Relaxed point defects in InTaO4 (P2/c)

Each is one defect in a periodic cell, named by the atoms that it adds and removes. Nearby atoms may have rearranged, and its site needn't be the most stable one. Unless it was free, the lattice is the bulk crystal's, which may come from another functional.

One O vacancy (In16O63Ta16, charge +2), loosely relaxed in r2SCAN:
95
Lattice="9.6847 -5.7991 0.0074 -9.6847 -5.7991 -0.0074 0.2449 -5.7991 -10.3334" pbc="T T T"
O 4.086 -12.123 -10.052
O -0.94 -6.479 -10.078
O -5.673 -12.18 -10.014
O -0.811 -12.179 -10.018
O -0.984 -15.193 -9.797
O -1.045 -9.401 -9.822
O 3.837 -9.363 -9.824
O -6.025 -9.405 -9.697
Ta 9.629 -10.905 -9.192
In 2.734 -13.299 -9.069
Ta 5.09 -10.55 -9.055
In -2.202 -13.439 -9.025
Ta -4.679 -10.617 -9.043
Ta 0.209 -10.585 -9.048
In -2.318 -7.782 -9.014
In 2.631 -7.662 -9.029
O 1.439 -9.374 -8.26
O 6.321 -9.368 -8.252
O -3.445 -9.43 -8.222
O -3.655 -12.184 -8.082
O 1.23 -12.222 -8.089
O 6.066 -12.192 -8.086
O 1.246 -6.265 -8.089
O 3.968 -11.025 -7.467
O -5.768 -11.031 -7.415
O -0.857 -11.023 -7.425
O -0.869 -5.182 -7.431
O -1.07 -7.977 -7.269
O -1.05 -13.826 -7.25
O -5.975 -8.027 -7.245
O 3.75 -8.016 -7.235
In -2.257 -9.74 -6.456
In 2.588 -9.739 -6.467
Ta -4.693 -6.797 -6.466
Ta 0.161 -12.61 -6.45
In 7.411 -9.724 -6.439
Ta 0.159 -6.802 -6.433
Ta 4.987 -6.822 -6.443
In -6.992 -9.766 -6.323
O 1.415 -13.867 -5.744
O -3.446 -7.998 -5.705
O 1.399 -7.998 -5.685
O 6.234 -8.013 -5.678
O -3.668 -11.012 -5.51
O 1.183 -11.013 -5.494
O 5.996 -11.013 -5.503
O 1.175 -5.181 -5.514
O -5.781 -6.376 -4.864
O -0.91 -12.198 -4.834
O -0.904 -6.387 -4.843
O 3.907 -6.364 -4.836
O -1.129 -9.364 -4.675
O 3.694 -9.377 -4.655
O -1.136 -3.601 -4.655
O -5.915 -9.344 -4.602
Ta -4.695 -10.598 -3.865
Ta 0.094 -10.561 -3.895
Ta 4.92 -10.586 -3.867
In -7.136 -7.675 -3.901
In 2.527 -7.67 -3.865
In 7.363 -7.688 -3.89
In -2.333 -7.644 -3.886
Ta 0.103 -4.785 -3.856
O -3.471 -9.375 -3.112
O 1.331 -9.392 -3.072
O 6.171 -9.389 -3.101
O 1.351 -3.579 -3.099
O 1.134 -12.214 -2.958
O -3.742 -6.384 -2.914
O 1.126 -6.391 -2.895
O 5.993 -6.389 -2.919
O -0.955 -11.005 -2.254
O -5.846 -5.193 -2.255
O 3.889 -5.2 -2.26
O -0.971 -5.206 -2.25
O -6.054 -7.998 -2.066
O -1.187 -8 -2.082
O -1.191 -2.242 -2.1
O 3.631 -7.995 -2.036
Ta 0.078 -1.049 -1.42
In -2.379 -9.683 -1.313
In 2.443 -9.71 -1.256
Ta -4.817 -6.8 -1.296
Ta 0.045 -6.81 -1.278
Ta 4.907 -6.793 -1.317
In -2.401 -3.952 -1.304
In 2.477 -3.934 -1.289
O -3.559 -7.979 -0.503
O 6.088 -8.037 -0.511
O 1.253 -2.195 -0.503
O 1.248 -8.019 -0.407
O 1.013 -11.029 -0.3
O -3.846 -5.167 -0.324
O 1.072 -5.211 -0.312
O 5.939 -5.188 -0.329

One O vacancy (In16O63Ta16, charge +1, atomic moments summing to 0.6 μB), loosely relaxed in r2SCAN:
95
Lattice="9.6847 -5.7991 0.0074 -9.6847 -5.7991 -0.0074 0.2449 -5.7991 -10.3334" pbc="T T T"
O -5.656 -12.194 -10.015
O -0.807 -12.184 -10.01
O 4.069 -12.153 -10.027
O -0.853 -6.424 -10.018
O -0.99 -15.194 -9.807
O -5.941 -9.404 -9.758
O -1.03 -9.39 -9.825
O 3.835 -9.375 -9.824
Ta 0.051 -16.598 -9.129
In 2.691 -13.382 -9.057
In -2.203 -13.458 -9.041
Ta -4.648 -10.616 -9.038
Ta 0.214 -10.587 -9.046
Ta 5.079 -10.571 -9.045
In -2.271 -7.739 -9.026
In 2.642 -7.67 -9.027
O 1.45 -9.386 -8.26
O 6.32 -9.381 -8.259
O -3.413 -9.412 -8.245
O -3.617 -12.195 -8.084
O 1.226 -12.207 -8.083
O 6.091 -12.178 -8.075
O 1.242 -6.348 -8.066
O -5.721 -11.031 -7.428
O -0.865 -10.996 -7.424
O 3.986 -11.001 -7.439
O -0.839 -5.163 -7.407
O -1.057 -13.816 -7.253
O -5.929 -7.985 -7.261
O -1.084 -7.976 -7.248
O 3.758 -8.017 -7.231
In -7.175 -9.729 -6.558
Ta 0.14 -12.587 -6.452
In -2.269 -9.727 -6.452
In 2.588 -9.733 -6.458
Ta -4.681 -6.791 -6.462
In 7.413 -9.711 -6.437
Ta 0.159 -6.811 -6.419
Ta 4.993 -6.81 -6.449
O 1.377 -13.807 -5.701
O -3.449 -8.003 -5.689
O 1.391 -8.016 -5.667
O 6.243 -8.006 -5.678
O -3.671 -11.01 -5.507
O 1.17 -10.994 -5.495
O 6.01 -11 -5.49
O 1.168 -5.219 -5.476
O -0.931 -12.178 -4.831
O -5.768 -6.389 -4.85
O -0.929 -6.394 -4.832
O 3.928 -6.411 -4.825
O -6.01 -9.419 -4.728
O -1.139 -9.371 -4.659
O 3.693 -9.389 -4.647
O -1.138 -3.59 -4.646
Ta -4.767 -10.582 -3.909
Ta 0.093 -10.569 -3.887
Ta 4.928 -10.589 -3.864
In -7.141 -7.713 -3.922
In -2.342 -7.657 -3.875
In 2.523 -7.673 -3.859
In 7.351 -7.67 -3.873
Ta 0.097 -4.788 -3.861
O -3.524 -9.379 -3.124
O 1.333 -9.396 -3.073
O 6.171 -9.386 -3.092
O 1.332 -3.584 -3.08
O 1.129 -12.219 -2.947
O -3.737 -6.384 -2.91
O 1.117 -6.399 -2.894
O 5.969 -6.377 -2.917
O -5.837 -5.201 -2.253
O 3.864 -5.199 -2.267
O -0.956 -10.998 -2.24
O -0.982 -5.213 -2.246
O -6.047 -8.01 -2.092
O -1.202 -8.009 -2.073
O -1.194 -2.211 -2.076
O 3.636 -7.999 -2.044
Ta 0.084 -1.026 -1.378
In -2.4 -9.705 -1.325
In 2.457 -9.715 -1.267
Ta -4.817 -6.806 -1.298
Ta 0.034 -6.811 -1.282
Ta 4.898 -6.788 -1.313
In -2.396 -3.942 -1.298
In 2.466 -3.933 -1.284
O -3.566 -8 -0.515
O 6.109 -8.013 -0.514
O 1.266 -2.199 -0.5
O 1.25 -8.023 -0.445
O 1.054 -11.021 -0.299
O -3.814 -5.197 -0.33
O 1.061 -5.212 -0.319
O 5.923 -5.195 -0.329

One Ta vacancy (In16O64Ta15, charge -5), loosely relaxed in r2SCAN:
95
Lattice="9.6847 -5.7991 0.0074 -9.6847 -5.7991 -0.0074 0.2449 -5.7991 -10.3334" pbc="T T T"
O -0.808 -14.468 -10.28
O 8.68 -12.135 -10.162
O -5.606 -12.188 -9.994
O 4.034 -12.183 -10.012
O -0.93 -11.992 -9.965
O -5.906 -9.413 -9.783
O 3.797 -9.394 -9.8
O -1.04 -9.294 -9.794
Ta 5.055 -10.59 -9.05
In 2.588 -7.573 -9.074
In -2.184 -13.474 -9.048
In 2.61 -13.474 -9.036
Ta -4.628 -10.59 -9.032
Ta 0.214 -10.508 -9.041
In -2.161 -7.571 -9.008
O -3.37 -9.394 -8.283
O 6.333 -9.414 -8.301
O 1.467 -9.295 -8.289
O -3.609 -12.185 -8.073
O 6.03 -12.19 -8.09
O 1.357 -11.991 -8.118
O 1.429 -6.338 -7.915
O 1.235 -14.466 -7.801
O -0.807 -11.066 -7.454
O -5.687 -10.961 -7.39
O 3.989 -10.962 -7.396
O -1.029 -8.075 -7.269
O 3.806 -7.998 -7.269
O -1.215 -13.764 -7.194
O -5.874 -8.01 -7.234
O -1.027 -5.349 -7.249
Ta 0.342 -12.825 -6.641
Ta 0.143 -6.667 -6.593
In -2.201 -9.786 -6.515
In -7.246 -9.748 -6.505
In 2.518 -9.664 -6.471
In 7.46 -9.732 -6.436
Ta -4.71 -6.79 -6.447
Ta 4.996 -6.811 -6.429
O -3.443 -8.025 -5.745
O 1.355 -8.035 -5.658
O 1.233 -11.107 -5.587
O 6.22 -8.018 -5.634
O -3.661 -11.004 -5.496
O 6.009 -11 -5.475
O 1.386 -13.843 -5.441
O 1.197 -5.258 -5.389
O -0.85 -12.28 -4.971
O -0.882 -6.45 -4.772
O -5.757 -6.437 -4.813
O 3.917 -6.434 -4.819
O -1.162 -9.508 -4.705
O -5.98 -9.426 -4.681
O 3.704 -9.399 -4.67
O -1.156 -3.69 -4.584
Ta 0.126 -10.74 -3.979
In -2.33 -7.727 -3.977
Ta -4.751 -10.605 -3.879
Ta 4.934 -10.577 -3.871
In 2.383 -7.67 -3.873
In 7.483 -7.669 -3.867
In -7.174 -7.727 -3.777
Ta 0.055 -4.941 -3.77
O 1.339 -9.49 -3.166
O -3.522 -9.428 -3.075
O 6.164 -9.399 -3.073
O 1.065 -12.248 -2.975
O 1.345 -3.711 -3.044
O -3.746 -6.437 -2.944
O 5.95 -6.435 -2.924
O 1.033 -6.48 -2.777
O -1.018 -11.06 -2.362
O -1.202 -8.045 -2.308
O -5.827 -5.2 -2.274
O 3.843 -5.206 -2.254
O -1.052 -5.308 -2.163
O 3.646 -8.018 -2.105
O -1.172 -2.236 -2.089
O -6.059 -8.025 -2.01
In 2.406 -9.733 -1.305
Ta -4.794 -6.79 -1.308
Ta 4.871 -6.81 -1.312
In -2.335 -3.865 -1.278
In -2.254 -9.75 -1.249
In 2.384 -3.989 -1.234
Ta 0.04 -0.867 -1.155
Ta -0.16 -7.025 -1.109
O 1.396 -7.964 -0.555
O 1.204 -11.144 -0.498
O -3.628 -8.009 -0.522
O 6.06 -7.997 -0.472
O 1.212 -2.275 -0.48
O -3.807 -5.163 -0.352
O 5.868 -5.161 -0.359
O 0.988 -5.266 -0.296

One Ta vacancy (In16O64Ta15, charge -4, atomic moments summing to 0.9 μB), loosely relaxed in r2SCAN:
95
Lattice="9.6847 -5.7991 0.0074 -9.6847 -5.7991 -0.0074 0.2449 -5.7991 -10.3334" pbc="T T T"
O -0.81 -14.563 -10.229
O 8.687 -12.155 -10.158
O -5.603 -12.194 -10
O 4.033 -12.177 -10.013
O -0.891 -12.039 -9.971
O -5.907 -9.41 -9.774
O 3.808 -9.39 -9.811
O -1.043 -9.315 -9.804
In -2.216 -13.455 -9.053
In 2.6 -7.583 -9.062
In 2.64 -13.457 -9.027
Ta -4.618 -10.589 -9.041
Ta 5.044 -10.591 -9.04
Ta 0.214 -10.505 -9.041
In -2.171 -7.585 -9.018
O -3.379 -9.39 -8.271
O 6.334 -9.411 -8.311
O 1.47 -9.312 -8.279
O -3.609 -12.177 -8.07
O 6.03 -12.196 -8.083
O 1.322 -12.032 -8.112
O 1.231 -14.553 -7.856
O 1.427 -6.352 -7.914
O -0.828 -11.046 -7.456
O -5.688 -10.978 -7.403
O 3.977 -10.971 -7.401
O -1.038 -8.071 -7.276
O 3.816 -8.007 -7.261
O -1.205 -13.77 -7.226
O -5.902 -8.011 -7.222
O -1.012 -5.337 -7.217
Ta 0.277 -12.764 -6.618
Ta 0.14 -6.678 -6.595
In -7.218 -9.802 -6.508
In -2.21 -9.762 -6.497
In 2.526 -9.661 -6.457
In 7.441 -9.728 -6.443
Ta -4.707 -6.798 -6.442
Ta 5.002 -6.812 -6.428
O -3.445 -8.016 -5.714
O 1.218 -11.086 -5.579
O 1.36 -8.038 -5.65
O 6.233 -8.015 -5.638
O 1.402 -13.842 -5.544
O -3.66 -11.003 -5.494
O 5.999 -11.001 -5.484
O 1.197 -5.26 -5.388
O -0.867 -12.264 -4.978
O -5.766 -6.429 -4.818
O 3.917 -6.423 -4.825
O -1.16 -9.489 -4.685
O -5.986 -9.425 -4.684
O 3.703 -9.398 -4.659
O -0.877 -6.456 -4.745
O -1.147 -3.665 -4.606
Ta 0.137 -10.716 -3.963
Ta -4.753 -10.602 -3.88
Ta 4.934 -10.582 -3.871
In -2.318 -7.727 -3.935
In 2.396 -7.663 -3.882
In 7.472 -7.661 -3.861
In -7.184 -7.727 -3.82
Ta 0.046 -4.913 -3.788
O 1.329 -9.465 -3.144
O -3.518 -9.424 -3.077
O 6.165 -9.398 -3.085
O 1.344 -3.691 -3.063
O 1.061 -12.254 -3.001
O -3.736 -6.43 -2.938
O 5.949 -6.424 -2.918
O 1.051 -6.464 -2.773
O -1.016 -11.06 -2.361
O -5.815 -5.202 -2.264
O 3.842 -5.204 -2.255
O -1.222 -8.042 -2.196
O -1.035 -5.286 -2.171
O 3.632 -8.015 -2.102
O -1.179 -2.238 -2.099
O -6.056 -8.016 -2.04
In -2.294 -9.807 -1.256
In 2.424 -9.73 -1.299
Ta -4.795 -6.796 -1.313
Ta 4.864 -6.813 -1.314
In 2.395 -3.961 -1.25
In -2.345 -3.861 -1.292
Ta 0.041 -0.879 -1.153
Ta -0.089 -6.957 -1.136
O 1.188 -11.131 -0.531
O -3.598 -8.011 -0.534
O 1.383 -7.972 -0.522
O 6.05 -8.007 -0.48
O 1.223 -2.269 -0.472
O -3.794 -5.172 -0.346
O 1.011 -5.243 -0.293
O 5.869 -5.181 -0.345

One In vacancy (In15O64Ta16, charge -3), loosely relaxed in r2SCAN:
95
Lattice="9.6847 -5.7991 0.0074 -9.6847 -5.7991 -0.0074 0.2449 -5.7991 -10.3334" pbc="T T T"
O -5.64 -12.219 -9.988
O -0.819 -12.195 -10
O 4.1 -12.133 -10.047
O -0.807 -6.431 -10.021
O -1.036 -15.189 -9.852
O -5.783 -9.453 -9.869
O -1.021 -9.413 -9.795
O 3.818 -9.393 -9.82
Ta 0.222 -16.369 -9.057
In -2.216 -13.494 -9.058
Ta 5.034 -10.657 -9.069
Ta 0.24 -10.659 -9.013
Ta -4.633 -10.57 -9.034
In -2.194 -7.697 -9.031
In 2.636 -7.69 -9.041
O 1.456 -9.393 -8.264
O 6.296 -9.413 -8.288
O 1.372 -15.254 -8.222
O -3.375 -9.39 -8.238
O -3.605 -12.23 -8.068
O 6.094 -12.195 -8.082
O 1.227 -6.422 -8.102
O 1.177 -12.13 -8.032
O -5.708 -11.018 -7.418
O -0.918 -10.983 -7.399
O 4.019 -10.974 -7.385
O -0.89 -5.234 -7.44
O -1.099 -13.81 -7.246
O -1.068 -8.004 -7.219
O 3.75 -8.009 -7.231
O -5.829 -8.069 -7.121
Ta 0.171 -12.601 -6.507
In 2.573 -9.736 -6.462
In 7.401 -9.73 -6.479
In -7.111 -9.638 -6.546
Ta -4.713 -6.816 -6.483
Ta 0.167 -6.778 -6.475
Ta 4.993 -6.804 -6.462
In -2.273 -9.705 -6.429
O -3.41 -7.973 -5.662
O 1.398 -7.996 -5.684
O 6.224 -8.01 -5.667
O 1.377 -13.794 -5.645
O -3.675 -11.01 -5.499
O 1.177 -11 -5.494
O 1.181 -5.178 -5.521
O 6.042 -10.982 -5.438
O -0.912 -6.374 -4.854
O -0.933 -12.171 -4.839
O -5.763 -6.38 -4.82
O 3.917 -6.409 -4.832
O 3.7 -9.387 -4.664
O -1.144 -3.577 -4.68
O -6.014 -9.425 -4.649
O -1.132 -9.377 -4.632
Ta -4.756 -10.607 -3.877
Ta 0.098 -10.606 -3.879
Ta 4.937 -10.58 -3.859
In -7.16 -7.677 -3.889
In 2.504 -7.678 -3.867
In 7.356 -7.656 -3.871
In -2.329 -7.627 -3.879
Ta 0.093 -4.78 -3.891
O -3.525 -9.377 -3.125
O 1.358 -9.425 -3.109
O 6.173 -9.376 -3.071
O 1.329 -3.588 -3.086
O 1.111 -12.208 -2.917
O -3.745 -6.374 -2.902
O 1.107 -6.38 -2.937
O 5.962 -6.371 -2.91
O -0.981 -11.009 -2.257
O -1.013 -5.183 -2.31
O 3.851 -5.202 -2.254
O -5.838 -5.179 -2.236
O -6.055 -7.996 -2.071
O -1.248 -7.973 -2.095
O 3.652 -7.995 -2.103
O -1.196 -2.211 -2.081
In -2.383 -9.704 -1.327
Ta -4.823 -6.777 -1.281
Ta 0.058 -6.816 -1.275
In -2.372 -3.931 -1.271
In 2.454 -3.936 -1.287
Ta 0.034 -1.005 -1.287
In 2.455 -9.64 -1.211
Ta 4.859 -6.803 -1.241
O 1.172 -8.071 -0.641
O -3.588 -8.004 -0.535
O 6.128 -8.011 -0.502
O 1.277 -2.211 -0.518
O 1.011 -5.177 -0.363
O 5.945 -5.183 -0.351
O 1.052 -11.018 -0.339
O -3.766 -5.233 -0.317

One In vacancy (In15O64Ta16, charge -2, atomic moments summing to 0.9 μB), loosely relaxed in r2SCAN:
95
Lattice="9.6847 -5.7991 0.0074 -9.6847 -5.7991 -0.0074 0.2449 -5.7991 -10.3334" pbc="T T T"
O -5.638 -12.213 -9.991
O -0.815 -12.19 -10
O 4.103 -12.131 -10.046
O -0.806 -6.429 -10.022
O -1.036 -15.188 -9.856
O -5.79 -9.455 -9.858
O -1.023 -9.412 -9.795
O 3.817 -9.388 -9.821
Ta 0.219 -16.379 -9.063
In -2.216 -13.489 -9.06
Ta 5.033 -10.648 -9.07
Ta -4.629 -10.58 -9.029
Ta 0.244 -10.645 -9.02
In -2.194 -7.689 -9.03
In 2.638 -7.685 -9.042
O 1.459 -9.389 -8.264
O 6.3 -9.412 -8.29
O 1.377 -15.255 -8.228
O -3.373 -9.389 -8.234
O -3.603 -12.227 -8.067
O 6.091 -12.19 -8.082
O 1.225 -6.418 -8.1
O 1.167 -12.131 -8.032
O -5.707 -11.02 -7.417
O -0.909 -10.985 -7.406
O 4.013 -10.977 -7.387
O -0.89 -5.233 -7.442
O -1.096 -13.812 -7.251
O -1.074 -8.003 -7.217
O 3.751 -8.01 -7.232
O -5.824 -8.074 -7.128
Ta 0.165 -12.61 -6.49
In -7.112 -9.652 -6.543
In 2.572 -9.73 -6.458
In 7.403 -9.73 -6.476
Ta -4.712 -6.802 -6.482
Ta 0.167 -6.779 -6.469
Ta 4.993 -6.808 -6.458
In -2.268 -9.71 -6.425
O 1.385 -13.797 -5.652
O -3.408 -7.969 -5.672
O 1.396 -7.997 -5.681
O 6.225 -8.014 -5.668
O -3.674 -11.009 -5.5
O 1.172 -11.001 -5.496
O 1.178 -5.18 -5.521
O 6.041 -10.986 -5.442
O -0.914 -6.374 -4.852
O -0.937 -12.17 -4.84
O -5.764 -6.381 -4.825
O 3.92 -6.409 -4.829
O -6.012 -9.422 -4.654
O 3.698 -9.388 -4.661
O -1.143 -3.574 -4.679
O -1.134 -9.375 -4.628
Ta -4.757 -10.606 -3.88
Ta 0.101 -10.605 -3.875
Ta 4.936 -10.578 -3.858
In -7.159 -7.678 -3.888
In 2.505 -7.677 -3.867
In 7.354 -7.658 -3.87
In -2.33 -7.624 -3.879
Ta 0.092 -4.778 -3.891
O -3.523 -9.375 -3.13
O 1.358 -9.423 -3.105
O 6.17 -9.374 -3.071
O 1.331 -3.589 -3.088
O 1.108 -12.209 -2.921
O -3.743 -6.373 -2.905
O 1.107 -6.381 -2.933
O 5.962 -6.372 -2.908
O -0.981 -11.008 -2.256
O -1.012 -5.186 -2.305
O 3.856 -5.201 -2.253
O -5.835 -5.18 -2.235
O -6.052 -7.996 -2.073
O -1.252 -7.969 -2.088
O 3.642 -7.995 -2.092
O -1.198 -2.213 -2.08
In -2.388 -9.708 -1.331
Ta -4.822 -6.779 -1.286
Ta 0.054 -6.807 -1.28
In -2.376 -3.931 -1.274
In 2.459 -3.931 -1.291
Ta 0.035 -1.009 -1.291
In 2.457 -9.652 -1.213
Ta 4.862 -6.806 -1.247
O 1.162 -8.08 -0.635
O -3.583 -8.003 -0.537
O 6.124 -8.015 -0.496
O 1.277 -2.213 -0.517
O 1.02 -5.183 -0.364
O 1.053 -11.021 -0.34
O -3.764 -5.233 -0.313
O 5.942 -5.185 -0.348

One interstitial O atom (In16O65Ta16, charge -2), loosely relaxed in r2SCAN:
97
Lattice="9.6847 -5.7991 0.0074 -9.6847 -5.7991 -0.0074 0.2449 -5.7991 -10.3334" pbc="T T T"
O 4.079 -12.191 -10.112
O -0.829 -12.166 -10.012
O -5.685 -12.146 -9.965
O -0.807 -6.357 -9.989
O 3.823 -9.356 -9.856
O -1.019 -15.157 -9.829
O -1.01 -9.373 -9.811
O -5.867 -9.344 -9.804
Ta 5.038 -10.606 -9.101
Ta 0.214 -16.343 -9.006
In -2.216 -13.47 -9.009
In 2.71 -13.351 -8.976
Ta -4.64 -10.555 -9.029
Ta 0.224 -10.572 -9.003
In 2.626 -7.689 -9.025
In -2.195 -7.644 -9.03
O 1.46 -15.143 -8.256
O -3.37 -9.363 -8.299
O 6.269 -9.397 -8.287
O 1.481 -9.416 -8.205
O -3.605 -12.162 -8.069
O 1.125 -12.233 -8.096
O 6.13 -12.111 -8.054
O 1.257 -6.36 -8.097
O 3.704 -11.287 -7.794
O -5.7 -10.985 -7.404
O -0.897 -10.988 -7.403
O -0.854 -5.176 -7.39
O -1.131 -13.825 -7.186
O -5.874 -7.993 -7.2
O -1.064 -7.97 -7.227
O 3.786 -7.995 -7.249
In -7.072 -9.653 -6.468
In -2.29 -9.693 -6.464
Ta 0.228 -6.807 -6.455
Ta 0.107 -12.609 -6.449
In 7.228 -9.867 -6.4
In 2.791 -9.801 -6.404
Ta 5.001 -6.786 -6.443
Ta -4.657 -6.656 -6.424
O 4.963 -10.363 -6.027
O -3.548 -8.105 -5.754
O 1.374 -13.774 -5.659
O 1.471 -8.014 -5.73
O 6.246 -7.981 -5.669
O -3.667 -10.999 -5.5
O 1.17 -10.972 -5.492
O 1.231 -5.17 -5.509
O -3.152 -5.758 -5.065
O -0.939 -12.174 -4.821
O -5.774 -6.451 -4.781
O -0.696 -6.487 -4.762
O 3.922 -6.387 -4.829
O -1.169 -9.358 -4.657
O -1.154 -3.637 -4.684
O -6.015 -9.39 -4.622
O 3.537 -9.4 -4.393
Ta 4.985 -10.629 -3.956
In -2.398 -7.551 -3.967
Ta -4.737 -10.558 -3.891
Ta 0.084 -10.545 -3.89
In 2.486 -7.652 -3.855
In 7.379 -7.694 -3.877
Ta 0.112 -4.797 -3.894
In -7.197 -7.655 -3.849
O 6.183 -9.387 -3.11
O -3.518 -9.334 -3.118
O 1.32 -3.566 -3.09
O 1.224 -9.323 -3.021
O 1.099 -12.148 -2.896
O 5.99 -6.367 -2.95
O -3.759 -6.366 -2.79
O 1.176 -6.33 -2.841
O -1.008 -10.976 -2.256
O -0.961 -5.17 -2.257
O 3.886 -5.187 -2.266
O -5.827 -5.196 -2.243
O -1.227 -7.933 -2.11
O -1.2 -2.184 -2.063
O -6.081 -8.005 -2.047
O 3.639 -7.981 -2.05
In 2.469 -9.698 -1.29
In -2.389 -9.647 -1.319
Ta -4.864 -6.778 -1.26
Ta 0.027 -6.794 -1.271
Ta 4.921 -6.81 -1.346
In -2.394 -3.938 -1.291
In 2.441 -3.939 -1.304
Ta 0.02 -0.957 -1.278
O -3.593 -7.977 -0.482
O 1.28 -7.957 -0.462
O 6.151 -7.99 -0.513
O 1.251 -2.178 -0.503
O 5.901 -5.18 -0.364
O 1.033 -10.958 -0.316
O -3.81 -5.178 -0.299
O 1.047 -5.177 -0.292

One interstitial O atom (In16O65Ta16, charge -1, atomic moments summing to 0.9 μB), loosely relaxed in r2SCAN:
97
Lattice="9.6847 -5.7991 0.0074 -9.6847 -5.7991 -0.0074 0.2449 -5.7991 -10.3334" pbc="T T T"
O 4.062 -12.187 -10.061
O -5.678 -12.154 -9.982
O -0.825 -12.165 -10.014
O -0.805 -6.362 -9.991
O 3.821 -9.351 -9.85
O -1.017 -15.164 -9.823
O -5.869 -9.354 -9.808
O -1.025 -9.372 -9.814
Ta 5.034 -10.585 -9.076
Ta 0.223 -16.354 -9.022
In -2.213 -13.454 -9.03
In 2.678 -13.387 -8.994
Ta -4.639 -10.563 -9.032
Ta 0.212 -10.573 -9.022
In 2.63 -7.674 -9.023
In -2.205 -7.644 -9.035
O 1.464 -15.154 -8.254
O -3.383 -9.366 -8.282
O 6.282 -9.382 -8.294
O 1.45 -9.387 -8.23
O -3.613 -12.17 -8.072
O 1.157 -12.211 -8.091
O 6.108 -12.122 -8.051
O 1.249 -6.366 -8.085
O 3.729 -11.174 -7.684
O -5.709 -10.994 -7.411
O -0.889 -10.991 -7.41
O -0.853 -5.18 -7.402
O -1.11 -13.811 -7.214
O -5.878 -7.98 -7.213
O -1.083 -7.972 -7.228
O 3.782 -8.02 -7.231
Ta 0.125 -12.598 -6.451
In -7.084 -9.678 -6.462
In -2.284 -9.707 -6.463
Ta 0.193 -6.8 -6.456
In 2.662 -9.762 -6.428
In 7.346 -9.765 -6.442
Ta 5 -6.791 -6.442
Ta -4.656 -6.712 -6.435
O 5.171 -10.42 -6.024
O 1.39 -13.776 -5.671
O -3.512 -8.083 -5.712
O 1.429 -8.008 -5.709
O 6.257 -7.97 -5.666
O -3.676 -10.998 -5.497
O 1.16 -10.986 -5.487
O 1.204 -5.182 -5.499
O -3.152 -5.638 -5.083
O -0.936 -12.179 -4.827
O -0.777 -6.465 -4.775
O -5.752 -6.425 -4.801
O 3.917 -6.39 -4.829
O -1.165 -9.374 -4.654
O -1.139 -3.604 -4.671
O -6.008 -9.386 -4.634
O 3.566 -9.398 -4.502
Ta -4.747 -10.572 -3.883
Ta 0.08 -10.562 -3.874
Ta 4.971 -10.611 -3.919
In -7.187 -7.654 -3.863
In 2.49 -7.66 -3.861
In 7.373 -7.674 -3.862
In -2.372 -7.615 -3.916
Ta 0.104 -4.793 -3.881
O -3.52 -9.36 -3.101
O 6.169 -9.375 -3.104
O 1.323 -3.57 -3.091
O 1.256 -9.347 -3.039
O 1.102 -12.163 -2.898
O 1.151 -6.351 -2.862
O 5.97 -6.373 -2.927
O -3.745 -6.381 -2.825
O -1.006 -10.99 -2.252
O -5.814 -5.182 -2.26
O -0.976 -5.18 -2.256
O 3.867 -5.191 -2.258
O -6.075 -7.992 -2.059
O -1.22 -7.964 -2.087
O 3.633 -7.987 -2.057
O -1.204 -2.194 -2.058
In -2.393 -9.68 -1.3
In 2.466 -9.703 -1.287
Ta -4.847 -6.785 -1.266
Ta 0.029 -6.795 -1.277
Ta 4.894 -6.803 -1.32
In -2.398 -3.931 -1.289
In 2.44 -3.927 -1.298
Ta 0.023 -0.975 -1.279
O -3.589 -7.983 -0.496
O 1.273 -7.97 -0.473
O 6.131 -7.99 -0.508
O 1.256 -2.185 -0.5
O 1.042 -10.971 -0.32
O -3.809 -5.184 -0.307
O 1.044 -5.181 -0.305
O 5.887 -5.183 -0.343
